Relaxed structures from a DFT study of an interstitial O2 molecule in amorphous Ga-Zn oxide (Ga:Zn = 2:1)

They can include metastable forms and reference structures, such as a clean host or a free molecule. Learned potentials proposed many of the starting structures, and made any amorphous part.

A periodic cell (Ga48O98Zn24, net moment 2 μB), relaxed in r2SCAN:
170
Lattice="12.9388 0 0 0 12.9388 0 0 0 12.9388" pbc="T T T"
Zn 0.529 2.99 0.045
O 1.296 8.829 0.13
O 10.102 12.337 0.065
O 7.48 1.16 0.21
O 3.845 5.41 0.168
Ga 5.471 4.514 0.268
O 4.32 8.3 0.255
O 8.967 4.786 0.398
Zn 3.672 12.689 0.485
Ga 9.199 0.858 0.746
O 6.946 9.376 0.838
Ga 5.164 9.825 0.829
O 11.761 10.125 1.069
O 6.158 5.971 1.163
Ga 10.076 6.086 1.196
Ga 0.999 7.391 1.236
O 5.317 3.037 1.319
O 10.393 2.113 1.448
Ga 4.416 6.848 1.384
O 1.847 12.44 1.352
Ga 6.223 1.465 1.496
O 9.73 7.827 1.648
Ga 10.598 11.561 1.664
O 4.933 0.218 1.802
O 0.509 2.543 1.896
O 2.582 7.13 2.141
Ga 11.944 1.511 2.218
Zn 8.225 8.909 2.189
O 12.126 12.594 2.163
O 12.496 7.493 2.321
Ga 11.195 8.827 2.308
O 10.843 5.01 2.414
O 9.215 12.897 2.474
O 4.757 9.913 2.6
O 9.695 10.259 2.651
O 2.932 4.185 2.813
Ga 0.842 11.958 2.838
Zn 6.609 5.537 3.017
O 7.078 1.438 3.195
Zn 4.479 3.241 3.164
Ga 1.218 3.61 3.204
O 1.142 10.122 3.195
O 4.824 6.626 3.27
Zn 3.036 10.076 3.301
Ga 2.649 5.903 3.523
O 0.861 5.317 3.706
O 8.307 6.149 3.656
Ga 7.808 12.7 3.673
Zn 4.665 12.859 3.713
Ga 9.676 4.908 3.81
Zn 9.759 1.648 3.927
O 11.668 1.778 4.028
O 7.46 9.012 3.973
O 5.966 4.079 4.069
Zn 12.352 6.491 4.089
Ga 5.899 9.953 4.09
O 6.348 11.737 4.149
O 11.482 9.193 4.179
O 3.246 11.73 4.282
O 9.002 3.315 4.429
O 0.781 12.717 4.536
O 4.705 1.715 4.58
Zn 9.79 10.045 4.559
Ga 6.525 2.481 4.68
Ga 0.309 9.33 4.703
O 1.32 2.765 4.836
O 10.84 5.736 5.046
Ga 4.774 7.177 5.024
Zn 7.831 7.431 5.027
O 8.823 0.365 5.089
Ga 0.125 1.355 5.153
O 4.674 9.037 5.194
O 3.151 6.305 5.288
O 0.658 7.627 5.309
Ga 2.167 11.834 5.781
O 6.24 6.775 6.019
O 0.901 10.449 6.049
O 9.06 10.684 6.129
Zn 3.749 1.699 6.252
O 7.08 2.347 6.41
Zn 8.865 3.235 6.37
O 9.229 7.917 6.431
Ga 1.143 3.567 6.54
Ga 9.897 6.19 6.498
Ga 1.832 6.72 6.542
O 2.164 0.559 6.705
O 8.401 5.102 6.703
Ga 9.059 12.457 6.662
O 12.721 2.241 6.808
O 2.892 3.27 7.047
O 0.574 5.287 6.983
Zn 4.123 9.332 7.096
O 3.505 11.129 7.056
Ga 6.789 5.687 7.399
O 10.669 12.729 7.44
Ga 9.19 9.435 7.488
O 2.419 8.216 7.562
Zn 0.894 9.377 7.631
O 4.913 0.935 7.753
O 9.802 2.417 7.768
O 7.602 12.658 7.809
Ga 6.71 1.369 7.903
Ga 11.409 1.478 7.98
O 10.667 5.664 8.082
O 5.65 4.497 8.207
O 2.941 5.81 8.153
Ga 3.792 4.221 8.333
O 12.729 7.794 8.336
Ga 4.131 12.294 8.31
Ga 1.517 0.764 8.439
Ga 12.466 6.002 8.392
O 4.861 8.176 8.474
O 7.717 9.763 8.524
O 10.645 10.016 8.459
O 12.772 0.186 8.581
Ga 11.639 11.653 8.743
O 7.594 6.671 8.787
Ga 3.328 7.366 9.06
O 0.139 10.38 9.113
Zn 6.61 8.281 9.202
Ga 7.24 11.412 9.167
Ga 9.306 6.196 9.308
O 5.373 11.405 9.386
O 2.671 12.61 9.412
O 7.303 2.139 9.536
O 1.463 2.307 9.461
Ga 11.745 8.872 9.46
Zn 9.428 2.978 9.578
O 11.399 2.202 9.777
O 10.259 7.64 9.878
O 4.059 3.295 9.97
Zn 6.044 3.606 9.953
O 12.824 5.308 10.049
Zn 1.707 11.037 10.124
Zn 12.901 3.346 10.216
O 9.06 4.716 10.378
O 3.123 9.706 10.432
O 10.92 12.222 10.38
O 7.901 12.086 10.706
Ga 2.724 2.32 10.829
O 2.839 6.879 10.782
Ga 4.781 10.389 10.838
O 6.189 9.184 10.917
O 5.401 0.628 11.067
Zn 7.856 1.014 11.126
Ga 11.221 0.906 11.177
O 11.835 9.01 11.313
Zn 9.552 11.312 11.406
O 9.631 1.798 11.717
O 1.855 3.712 11.743
O 6.458 4.417 11.654
Ga 10.168 8.057 11.695
O 5.128 1.548 11.811
Ga 12.352 5.656 11.822
O 8.27 7.146 11.795
O 0.729 11.383 11.795
Ga 8.043 5.326 11.861
Ga 2.472 5.458 11.916
Zn 2.826 8.501 11.936
O 9.155 9.558 11.979
O 2.618 0.928 12.088
Ga 7.482 8.796 12.132
O 11.956 3.893 12.158
O 12.644 1.195 12.365
Ga 12.857 9.92 12.545
O 11.011 6.633 12.557
O 4.606 11.115 12.563
Ga 1.07 0.007 12.664
O 0.927 6.049 12.827
Zn 10.243 3.4 12.902

A periodic cell (Ga48O98Zn24, net moment 2 μB), relaxed in HSE06:
170
Lattice="12.9388 0 0 0 12.9388 0 0 0 12.9388" pbc="T T T"
Zn 0.498 2.991 0.041
O 3.836 5.391 0.148
O 1.289 8.802 0.119
O 10.061 12.346 0.097
O 7.517 1.188 0.232
Ga 5.471 4.517 0.252
O 4.321 8.287 0.268
O 8.967 4.792 0.372
Zn 3.678 12.674 0.5
O 6.958 9.377 0.832
Ga 5.177 9.803 0.831
Ga 9.167 0.81 0.87
O 11.766 10.107 1.058
O 6.133 5.962 1.171
Ga 10.072 6.077 1.188
Ga 0.994 7.369 1.226
O 5.331 3.043 1.306
O 1.848 12.453 1.346
O 10.398 2.082 1.396
Ga 4.4 6.826 1.379
Ga 6.235 1.48 1.505
O 9.734 7.811 1.666
Ga 10.621 11.535 1.657
O 4.947 0.237 1.798
O 0.484 2.549 1.897
O 2.572 7.096 2.126
Ga 11.928 1.502 2.212
Zn 8.236 8.915 2.19
O 12.128 12.586 2.155
O 12.502 7.484 2.318
Ga 11.201 8.811 2.304
O 10.808 4.996 2.413
O 9.221 12.867 2.542
O 4.769 9.921 2.597
O 9.72 10.248 2.654
O 2.926 4.173 2.818
Ga 0.847 11.959 2.828
Zn 6.6 5.531 3.019
O 7.078 1.444 3.211
Zn 4.479 3.232 3.151
Ga 1.212 3.606 3.197
O 1.156 10.129 3.189
O 4.8 6.614 3.27
Zn 3.051 10.086 3.309
Ga 2.651 5.889 3.522
O 0.865 5.308 3.706
O 8.29 6.137 3.676
Ga 7.798 12.718 3.715
Zn 4.676 12.862 3.71
Ga 9.67 4.915 3.825
O 11.684 1.746 4.024
O 7.45 9.01 3.965
Zn 9.794 1.655 4.076
O 5.963 4.065 4.062
Zn 12.367 6.493 4.099
Ga 5.9 9.953 4.089
O 11.507 9.189 4.17
O 6.351 11.735 4.16
O 3.252 11.738 4.279
O 9.032 3.329 4.489
O 0.786 12.712 4.522
O 4.704 1.714 4.583
Zn 9.835 10.052 4.567
Ga 6.507 2.481 4.699
Ga 0.327 9.329 4.689
O 1.319 2.77 4.829
O 10.833 5.764 5.042
Ga 4.765 7.173 5.016
Zn 7.818 7.438 5.03
O 8.797 0.374 5.137
Ga 0.153 1.348 5.149
O 4.673 9.031 5.183
O 3.143 6.31 5.284
O 0.669 7.633 5.31
Ga 2.172 11.83 5.773
O 6.224 6.778 6.016
O 0.912 10.444 6.035
O 9.081 10.691 6.128
Zn 3.74 1.697 6.256
O 7.063 2.345 6.426
Zn 8.834 3.261 6.44
O 9.223 7.932 6.431
Ga 1.142 3.57 6.532
Ga 9.892 6.21 6.491
Ga 1.834 6.718 6.542
O 2.154 0.554 6.688
O 8.394 5.135 6.718
Ga 9.039 12.448 6.695
O 12.718 2.247 6.783
O 2.89 3.281 7.037
O 0.578 5.287 6.989
O 3.51 11.124 7.043
Zn 4.111 9.322 7.086
Ga 6.779 5.71 7.407
Ga 9.186 9.445 7.49
O 10.63 12.747 7.483
O 2.409 8.209 7.569
Zn 0.879 9.372 7.617
O 4.894 0.913 7.743
O 9.819 2.454 7.819
O 7.575 12.65 7.816
Ga 6.682 1.36 7.916
Ga 11.418 1.49 7.968
O 10.664 5.694 8.071
O 2.942 5.809 8.146
O 5.642 4.518 8.207
Ga 3.792 4.223 8.327
O 12.712 7.801 8.325
Ga 4.128 12.274 8.306
Ga 1.52 0.739 8.427
Ga 12.458 6.013 8.385
O 12.775 0.165 8.508
O 4.849 8.178 8.478
O 7.715 9.778 8.52
O 10.638 10.026 8.462
O 7.588 6.691 8.787
Ga 11.632 11.66 8.752
Ga 3.325 7.356 9.056
O 0.131 10.378 9.106
Zn 6.599 8.3 9.2
Ga 7.227 11.415 9.18
Ga 9.3 6.212 9.294
O 1.5 2.281 9.435
O 5.365 11.399 9.396
O 2.661 12.579 9.392
O 7.229 2.106 9.548
Ga 11.74 8.88 9.455
O 11.512 2.206 9.75
Zn 9.516 2.973 9.661
Zn 6.041 3.613 9.949
O 10.255 7.648 9.872
O 4.049 3.311 9.971
O 12.815 5.329 10.043
Zn 1.702 11.016 10.128
Zn 0.038 3.377 10.197
O 9.055 4.743 10.362
O 10.95 12.234 10.401
O 3.129 9.705 10.452
O 7.9 12.091 10.707
Ga 2.727 2.318 10.819
O 2.839 6.866 10.775
O 6.197 9.195 10.924
Ga 4.781 10.387 10.851
O 5.281 0.591 11.086
Ga 11.251 0.94 11.143
Zn 7.885 1.021 11.121
O 11.841 9.007 11.304
Zn 9.553 11.337 11.415
O 9.645 1.871 11.55
O 6.457 4.448 11.645
O 1.82 3.708 11.707
Ga 10.171 8.06 11.684
O 5.202 1.556 11.783
Ga 8.047 5.343 11.843
Ga 12.337 5.652 11.818
O 8.275 7.16 11.799
O 0.745 11.372 11.809
Ga 2.46 5.448 11.904
Zn 2.833 8.484 11.939
O 9.169 9.565 11.97
O 2.632 0.932 12.078
Ga 7.499 8.811 12.128
O 11.936 3.899 12.158
O 12.655 1.187 12.353
Ga 12.865 9.905 12.538
Ga 1.086 0.009 12.65
O 11.011 6.642 12.556
O 4.611 11.098 12.578
O 0.918 6.036 12.814
Zn 10.211 3.376 12.87

A periodic cell (Ga48O98Zn24, charge -1, net moment 1 μB), relaxed in r2SCAN:
170
Lattice="12.9388 0 0 0 12.9388 0 0 0 12.9388" pbc="T T T"
O 3.887 5.294 0.122
O 10.13 12.278 0.119
Zn 0.528 2.883 0.15
O 1.348 8.749 0.174
O 7.51 1.122 0.304
Ga 5.495 4.398 0.294
O 4.368 8.19 0.269
Zn 3.844 12.706 0.354
O 9.02 4.721 0.463
Ga 9.231 0.804 0.785
Ga 5.193 9.721 0.844
O 6.982 9.285 0.872
O 11.802 10.071 1.109
O 6.176 5.854 1.196
Ga 10.168 6.005 1.224
Ga 1.053 7.236 1.191
O 5.294 2.929 1.352
Ga 4.432 6.721 1.381
O 1.899 12.351 1.447
O 10.414 2.057 1.506
Ga 6.236 1.387 1.567
O 9.799 7.753 1.664
Ga 10.631 11.499 1.717
O 4.977 0.107 1.834
O 0.534 2.459 2.003
O 2.625 7.017 2.136
Zn 8.284 8.822 2.21
Ga 11.954 1.445 2.295
O 12.565 7.408 2.313
Ga 11.268 8.751 2.329
O 12.132 12.53 2.266
O 10.896 4.96 2.491
O 9.235 12.837 2.525
O 4.779 9.853 2.612
O 9.732 10.186 2.683
O 2.962 4.12 2.885
Ga 0.879 11.935 2.914
Zn 6.641 5.481 3.054
Zn 4.51 3.175 3.216
O 1.153 10.085 3.245
Zn 3.044 10.082 3.24
O 7.095 1.382 3.267
Ga 1.247 3.551 3.28
O 4.879 6.572 3.292
Ga 2.671 5.849 3.56
O 0.886 5.266 3.749
O 8.334 6.097 3.704
Ga 7.834 12.642 3.726
Zn 4.679 12.813 3.75
Ga 9.71 4.864 3.87
Zn 9.77 1.603 3.981
O 7.51 8.951 3.994
O 11.679 1.736 4.107
O 6.005 4.013 4.104
Zn 12.386 6.453 4.122
Ga 5.94 9.89 4.089
O 11.522 9.104 4.207
O 6.373 11.675 4.184
O 3.244 11.696 4.285
O 9.047 3.274 4.515
Zn 9.82 9.963 4.587
O 0.81 12.708 4.609
O 4.73 1.662 4.663
Ga 6.553 2.426 4.753
Ga 0.347 9.297 4.751
O 1.358 2.729 4.924
Ga 4.819 7.117 5.047
O 8.842 0.316 5.145
O 10.869 5.712 5.096
Zn 7.845 7.373 5.077
Ga 0.14 1.334 5.236
O 4.761 8.975 5.214
O 3.172 6.302 5.3
O 0.681 7.597 5.365
Ga 2.209 11.826 5.816
O 6.267 6.685 6.067
O 0.917 10.449 6.086
O 9.122 10.64 6.163
Zn 3.787 1.719 6.359
O 7.125 2.307 6.477
Zn 8.929 3.174 6.466
O 9.248 7.872 6.473
Ga 1.178 3.54 6.619
Ga 9.926 6.148 6.553
Ga 1.888 6.74 6.596
Ga 9.087 12.41 6.719
O 2.22 0.539 6.772
O 8.439 5.044 6.76
O 12.741 2.225 6.886
O 0.616 5.261 7.023
O 3.623 11.156 7.02
Zn 4.192 9.348 7.069
O 2.931 3.304 7.162
Ga 6.818 5.602 7.46
Ga 9.239 9.393 7.526
O 10.674 12.693 7.536
O 2.463 8.324 7.55
Zn 0.887 9.377 7.667
O 4.94 0.939 7.859
O 9.847 2.384 7.896
O 7.615 12.613 7.852
Ga 6.749 1.346 7.984
Ga 11.453 1.439 8.076
O 10.712 5.634 8.128
O 2.977 5.978 8.086
O 5.635 4.435 8.265
Ga 3.751 4.386 8.414
Ga 12.518 5.934 8.445
O 12.804 7.73 8.418
Ga 4.193 12.256 8.354
Ga 1.587 0.658 8.521
O 4.927 8.219 8.468
O 10.706 9.949 8.487
O 12.826 0.112 8.579
O 7.775 9.729 8.568
O 7.632 6.593 8.842
Ga 11.674 11.602 8.808
Ga 3.346 7.524 9.09
Zn 6.67 8.226 9.207
O 0.166 10.322 9.188
Ga 7.281 11.371 9.223
Ga 9.352 6.116 9.371
O 5.416 11.367 9.446
O 2.715 12.451 9.449
O 1.648 2.182 9.537
Ga 11.784 8.803 9.518
O 7.33 2.123 9.596
Zn 9.405 2.823 9.747
O 11.519 2.113 9.878
O 10.288 7.583 9.929
Zn 5.944 3.555 10.038
O 12.892 5.181 10.07
O 3.78 3.959 10.243
Zn 1.754 10.921 10.2
Zn 0.121 3.218 10.308
O 9.121 4.649 10.449
O 3.174 9.548 10.416
O 10.973 12.148 10.451
O 2.889 6.833 10.746
O 4.816 1.791 10.827
Ga 4.82 10.285 10.846
O 7.923 12.042 10.765
O 6.242 9.095 10.938
Ga 2.865 2.258 10.951
Zn 7.576 0.944 11.24
Ga 11.245 0.833 11.269
O 11.879 8.942 11.369
O 5.381 0.829 11.529
Zn 9.566 11.266 11.457
O 9.632 1.738 11.738
O 6.535 4.287 11.722
Ga 2.667 5.232 11.683
O 1.804 3.547 11.825
Ga 10.223 7.98 11.756
Ga 8.092 5.244 11.921
Ga 12.456 5.555 11.855
O 8.322 7.067 11.86
O 0.794 11.302 11.861
Zn 2.851 8.357 11.974
O 9.199 9.489 12.014
O 2.625 0.835 12.187
Ga 7.53 8.719 12.162
O 11.989 3.823 12.251
O 12.649 1.077 12.497
O 11.096 6.546 12.583
Ga 12.912 9.844 12.6
O 4.633 10.993 12.565
O 1.076 5.964 12.741
Ga 1.116 12.852 12.78
Zn 10.264 3.32 12.916

A periodic cell (Ga48O98Zn24, charge -1, net moment 1 μB), relaxed in HSE06:
170
Lattice="12.9388 0 0 0 12.9388 0 0 0 12.9388" pbc="T T T"
Zn 0.502 2.881 0.139
O 3.887 5.284 0.105
O 1.342 8.717 0.159
O 10.081 12.269 0.165
O 7.544 1.14 0.334
Ga 5.5 4.406 0.283
O 4.371 8.185 0.282
O 9.024 4.724 0.43
Zn 3.828 12.692 0.376
Ga 5.207 9.709 0.847
Ga 9.205 0.752 0.915
O 6.994 9.284 0.865
O 11.811 10.046 1.103
O 6.157 5.851 1.205
Ga 10.166 5.996 1.207
Ga 1.051 7.21 1.178
O 5.316 2.941 1.346
Ga 4.421 6.708 1.375
O 1.892 12.363 1.441
O 10.421 2.028 1.468
Ga 6.242 1.398 1.572
O 9.805 7.737 1.679
Ga 10.662 11.466 1.715
O 4.975 0.135 1.838
O 0.512 2.465 2
O 2.619 6.985 2.12
Zn 8.295 8.829 2.21
Ga 11.945 1.436 2.291
O 12.574 7.394 2.307
Ga 11.276 8.728 2.326
O 12.137 12.522 2.259
O 10.868 4.95 2.481
O 4.793 9.859 2.61
O 9.244 12.823 2.61
O 9.755 10.177 2.689
O 2.956 4.107 2.886
Ga 0.885 11.935 2.911
Zn 6.631 5.474 3.059
Zn 4.509 3.169 3.203
O 1.167 10.091 3.241
Zn 3.06 10.091 3.247
O 7.083 1.383 3.284
Ga 1.242 3.548 3.271
O 4.853 6.559 3.293
Ga 2.678 5.837 3.556
O 0.894 5.258 3.749
O 8.319 6.085 3.72
Ga 7.819 12.661 3.776
Zn 4.685 12.817 3.753
Ga 9.707 4.872 3.873
O 7.501 8.95 3.987
Zn 9.796 1.598 4.091
O 11.694 1.702 4.104
O 5.996 4.002 4.102
Zn 12.404 6.453 4.13
Ga 5.941 9.889 4.09
O 11.546 9.1 4.196
O 6.371 11.672 4.198
O 3.245 11.702 4.285
O 9.079 3.285 4.545
Zn 9.863 9.967 4.595
O 0.814 12.702 4.602
O 4.72 1.662 4.671
Ga 0.364 9.298 4.74
Ga 6.525 2.424 4.769
O 1.352 2.734 4.916
Ga 4.81 7.114 5.041
O 10.862 5.737 5.087
Zn 7.835 7.38 5.077
O 8.81 0.334 5.2
Ga 0.162 1.328 5.234
O 4.76 8.969 5.207
O 3.164 6.308 5.293
O 0.689 7.604 5.368
Ga 2.215 11.821 5.814
O 6.254 6.687 6.062
O 0.93 10.442 6.076
O 9.146 10.65 6.163
Zn 3.777 1.716 6.371
O 7.106 2.315 6.487
Zn 8.901 3.2 6.496
Ga 9.922 6.165 6.542
O 9.245 7.887 6.47
Ga 1.175 3.544 6.609
Ga 1.889 6.739 6.595
O 2.214 0.531 6.762
O 8.433 5.073 6.773
Ga 9.075 12.405 6.752
O 12.745 2.226 6.869
O 0.618 5.262 7.027
O 3.63 11.155 7.014
Zn 4.181 9.34 7.063
O 2.923 3.312 7.156
Ga 6.808 5.624 7.464
Ga 9.238 9.403 7.527
O 2.455 8.315 7.56
O 10.644 12.705 7.58
Zn 0.875 9.371 7.659
O 4.931 0.925 7.859
O 9.865 2.411 7.904
O 7.596 12.613 7.863
Ga 6.733 1.343 7.987
Ga 11.46 1.447 8.066
O 10.708 5.662 8.114
O 2.981 5.974 8.075
O 5.628 4.457 8.266
Ga 3.748 4.384 8.411
Ga 12.511 5.94 8.439
O 12.79 7.733 8.413
Ga 4.193 12.244 8.354
O 12.828 0.094 8.522
Ga 1.585 0.64 8.513
O 4.916 8.22 8.472
O 10.703 9.957 8.489
O 7.773 9.747 8.559
O 7.625 6.617 8.835
Ga 11.671 11.609 8.823
Ga 3.347 7.507 9.083
Zn 6.66 8.249 9.205
O 0.162 10.321 9.183
Ga 7.271 11.376 9.234
Ga 9.344 6.134 9.35
O 2.707 12.429 9.431
O 1.681 2.159 9.524
Ga 11.78 8.809 9.512
O 5.411 11.368 9.458
O 7.306 2.123 9.588
Zn 9.402 2.827 9.749
O 11.595 2.111 9.849
O 10.284 7.59 9.92
Zn 5.946 3.566 10.035
O 12.881 5.187 10.062
O 3.765 3.958 10.235
Zn 1.752 10.909 10.206
Zn 0.169 3.231 10.282
O 9.105 4.671 10.42
O 3.183 9.557 10.44
O 10.996 12.156 10.476
O 2.889 6.822 10.736
O 7.928 12.048 10.763
O 4.828 1.818 10.882
O 6.25 9.112 10.944
Ga 4.823 10.293 10.862
Ga 2.869 2.247 10.951
Ga 11.256 0.868 11.234
Zn 7.636 0.959 11.248
O 11.88 8.937 11.359
O 5.393 0.861 11.546
Zn 9.566 11.285 11.471
O 9.626 1.774 11.615
O 6.533 4.321 11.712
Ga 2.667 5.219 11.669
Ga 10.225 7.979 11.741
O 1.791 3.535 11.806
Ga 12.445 5.542 11.848
Ga 8.097 5.259 11.898
O 8.327 7.079 11.858
O 0.802 11.285 11.875
Zn 2.863 8.342 11.972
O 9.211 9.491 12.004
O 2.623 0.821 12.178
Ga 7.544 8.731 12.157
O 11.967 3.824 12.252
O 12.643 1.067 12.484
O 11.098 6.551 12.575
Ga 12.918 9.821 12.593
O 4.645 10.988 12.583
O 1.069 5.944 12.727
Ga 1.111 12.848 12.768
Zn 10.231 3.286 12.884

A periodic cell (Ga48O98Zn24, charge -2), relaxed in r2SCAN:
170
Lattice="12.9388 0 0 0 12.9388 0 0 0 12.9388" pbc="T T T"
O 7.468 1.26 0.145
Zn 10.261 3.341 0.148
O 3.874 5.312 0.055
Zn 0.56 2.846 0.15
Ga 5.503 4.455 0.222
O 4.345 8.231 0.223
O 1.332 8.775 0.166
O 8.981 4.758 0.449
Ga 9.17 0.796 0.587
Ga 5.203 9.751 0.783
O 6.984 9.288 0.851
O 6.151 5.93 1.139
Ga 1.034 7.226 1.133
O 11.762 10.104 1.073
Ga 10.155 6.036 1.185
Ga 4.395 6.749 1.319
O 5.379 3.052 1.377
Ga 6.293 1.489 1.514
O 9.79 7.773 1.632
Ga 10.466 11.467 1.6
O 1.734 12.211 1.634
O 5.013 0.211 1.724
O 10.221 1.975 1.675
O 0.495 2.441 2.021
O 2.599 6.973 2.064
O 8.858 12.505 2.069
Zn 8.26 8.806 2.241
Ga 11.887 1.468 2.302
O 12.541 7.393 2.26
Ga 11.273 8.766 2.313
O 10.806 4.916 2.441
O 11.847 12.542 2.382
O 4.64 10.046 2.484
O 9.772 10.12 2.713
Zn 2.882 10.746 2.701
O 2.957 4.103 2.887
Zn 6.629 5.572 2.99
Ga 0.531 11.917 3.012
O 7.217 1.456 3.195
Zn 4.563 3.261 3.224
O 4.838 6.594 3.248
O 1.078 10.15 3.23
Ga 1.236 3.547 3.28
Ga 2.672 5.854 3.519
Ga 7.811 12.614 3.558
Zn 4.707 0.003 3.671
O 0.875 5.273 3.707
O 8.307 6.204 3.687
Zn 9.711 1.78 3.895
Ga 9.654 4.95 3.852
O 7.286 8.955 3.89
Ga 5.759 9.978 3.993
O 11.639 1.844 4.112
O 6.067 4.104 4.094
Zn 12.412 6.495 4.116
O 6.328 11.739 4.132
O 11.602 9.069 4.206
O 3.273 11.849 4.254
O 4.836 1.752 4.63
O 8.976 3.377 4.566
Zn 10.009 10.037 4.603
Ga 6.69 2.525 4.693
Ga 0.445 9.292 4.737
O 0.686 12.728 4.67
O 9.013 0.214 4.873
O 1.345 2.739 4.928
O 10.86 5.766 5.046
Ga 4.807 7.157 5.004
Zn 7.767 7.493 5.054
O 4.745 8.997 5.2
Ga 0.072 1.392 5.254
O 3.177 6.298 5.259
O 0.711 7.59 5.359
Ga 2.237 11.867 5.77
O 6.24 6.712 6.062
O 0.968 10.466 6.069
O 9.171 10.678 6.108
Zn 3.842 1.754 6.307
O 7.256 2.255 6.413
O 9.233 7.925 6.403
Ga 9.914 6.209 6.503
Zn 8.992 3.23 6.55
Ga 1.211 3.558 6.622
Ga 1.929 6.758 6.581
Ga 9.129 12.475 6.569
O 2.275 0.584 6.731
O 8.447 5.087 6.745
O 12.738 2.291 6.907
O 0.657 5.28 7.036
Zn 4.211 9.392 7.034
O 3.635 11.197 6.982
O 2.971 3.337 7.131
Ga 6.813 5.617 7.44
O 2.487 8.36 7.52
Ga 9.278 9.431 7.469
O 10.676 12.762 7.473
Zn 0.934 9.425 7.669
O 7.66 12.632 7.728
O 4.984 0.96 7.806
Ga 6.787 1.362 7.936
O 9.906 2.467 7.996
O 3.055 6.038 8.023
Ga 11.483 1.469 8.12
O 10.728 5.702 8.065
O 5.662 4.408 8.243
Ga 4.227 12.288 8.317
Ga 3.777 4.432 8.386
Ga 12.533 5.949 8.438
O 12.857 7.74 8.437
O 10.766 9.968 8.407
O 12.875 0.107 8.46
Ga 1.635 0.669 8.476
O 4.947 8.293 8.465
O 7.824 9.736 8.515
Ga 11.705 11.631 8.735
O 7.652 6.603 8.816
Ga 3.364 7.579 9.064
Ga 7.318 11.393 9.103
Zn 6.708 8.238 9.16
O 0.194 10.351 9.181
Ga 9.38 6.127 9.333
O 5.461 11.314 9.316
O 2.752 12.467 9.423
O 1.718 2.175 9.505
Ga 11.813 8.828 9.492
O 7.341 2.105 9.565
O 11.629 2.045 9.946
Zn 9.425 2.766 9.886
O 10.297 7.62 9.887
Zn 5.915 3.497 10.046
O 12.826 5.138 10.058
O 3.694 4.128 10.216
Zn 1.778 10.966 10.202
Zn 0.2 3.199 10.284
O 9.167 4.671 10.425
O 3.188 9.577 10.378
O 11.014 12.173 10.374
O 2.84 6.894 10.694
Ga 4.87 10.263 10.743
O 7.937 12.053 10.663
O 6.28 9.074 10.894
O 4.763 2.057 10.976
Ga 2.9 2.256 10.957
Zn 7.223 0.845 11.156
O 5.262 0.711 11.296
O 11.876 8.987 11.342
Zn 9.587 11.284 11.337
Ga 11.315 0.776 11.369
O 6.535 4.394 11.647
Ga 2.687 5.239 11.576
Ga 10.229 8.006 11.72
O 9.764 1.805 11.816
O 1.768 3.534 11.78
O 8.363 7.103 11.834
Ga 8.119 5.276 11.867
Ga 12.439 5.515 11.857
Zn 2.822 8.393 11.938
O 0.846 11.323 11.883
O 9.216 9.536 11.989
Ga 7.552 8.745 12.146
O 2.642 0.848 12.255
O 11.975 3.833 12.402
O 4.734 11.007 12.447
O 11.096 6.564 12.548
O 12.695 1.015 12.642
Ga 12.904 9.878 12.586
O 1.078 5.985 12.664
O 10.251 12.347 12.894
Ga 1.223 12.812 12.895
Zn 4.282 12.903 12.879
